Relaxed crystal structures

Dy3Fe2Si3 (Cmcm), relaxed in r2SCAN:
{"group": "Cmcm", "cell": {"a": 4.134, "b": 10.493, "c": 13.792}, "sites": [["Dy", "4c", 0, 0.1332, 0.25], ["Dy", "8f", 0, 0.4185, 0.1125], ["Fe", "8f", 0, 0.2858, 0.5833], ["Si", "4c", 0, 0.8263, 0.25], ["Si", "8f", 0, 0.1194, 0.0399]]}

Dy3Ni2Ga3 (Cmcm), relaxed in r2SCAN:
{"group": "Cmcm", "cell": {"a": 4.232, "b": 10.104, "c": 14.361}, "sites": [["Dy", "4c", 0, 0.1311, 0.25], ["Dy", "8f", 0, 0.411, 0.1066], ["Ni", "8f", 0, 0.2962, 0.6014], ["Ga", "4c", 0, 0.8329, 0.25], ["Ga", "8f", 0, 0.1256, 0.0393]]}

Pu3Cu2Si3 (Cmcm), relaxed in r2SCAN:
{"group": "Cmcm", "cell": {"a": 4.232, "b": 10.252, "c": 14.034}, "sites": [["Pu", "4c", 0, 0.1199, 0.25], ["Pu", "8f", 0, 0.4139, 0.1136], ["Cu", "8f", 0, 0.2905, 0.5893], ["Si", "4c", 0, 0.819, 0.25], ["Si", "8f", 0, 0.1116, 0.0368]]}

Ho3Ni2Si3 (Cmcm), relaxed in r2SCAN:
{"group": "Cmcm", "cell": {"a": 4.119, "b": 10.041, "c": 13.777}, "sites": [["Ho", "4c", 0, 0.129, 0.25], ["Ho", "8f", 0, 0.4099, 0.1093], ["Ni", "8f", 0, 0.2986, 0.5963], ["Si", "4c", 0, 0.8274, 0.25], ["Si", "8f", 0, 0.1197, 0.0381]]}

Dy3Ni2Ge3 (Cmcm), relaxed in r2SCAN:
{"group": "Cmcm", "cell": {"a": 4.179, "b": 10.252, "c": 14.033}, "sites": [["Dy", "4c", 0, 0.1324, 0.25], ["Dy", "8f", 0, 0.4101, 0.1082], ["Ni", "8f", 0, 0.3001, 0.5998], ["Ge", "4c", 0, 0.8332, 0.25], ["Ge", "8f", 0, 0.1231, 0.0385]]}

Dy3Cu2Ga3 (Cmcm), relaxed in r2SCAN:
{"group": "Cmcm", "cell": {"a": 4.291, "b": 10.241, "c": 14.429}, "sites": [["Dy", "4c", 0, 0.1263, 0.25], ["Dy", "8f", 0, 0.4016, 0.1069], ["Cu", "8f", 0, 0.3015, 0.6005], ["Ga", "4c", 0, 0.8329, 0.25], ["Ga", "8f", 0, 0.1148, 0.0394]]}
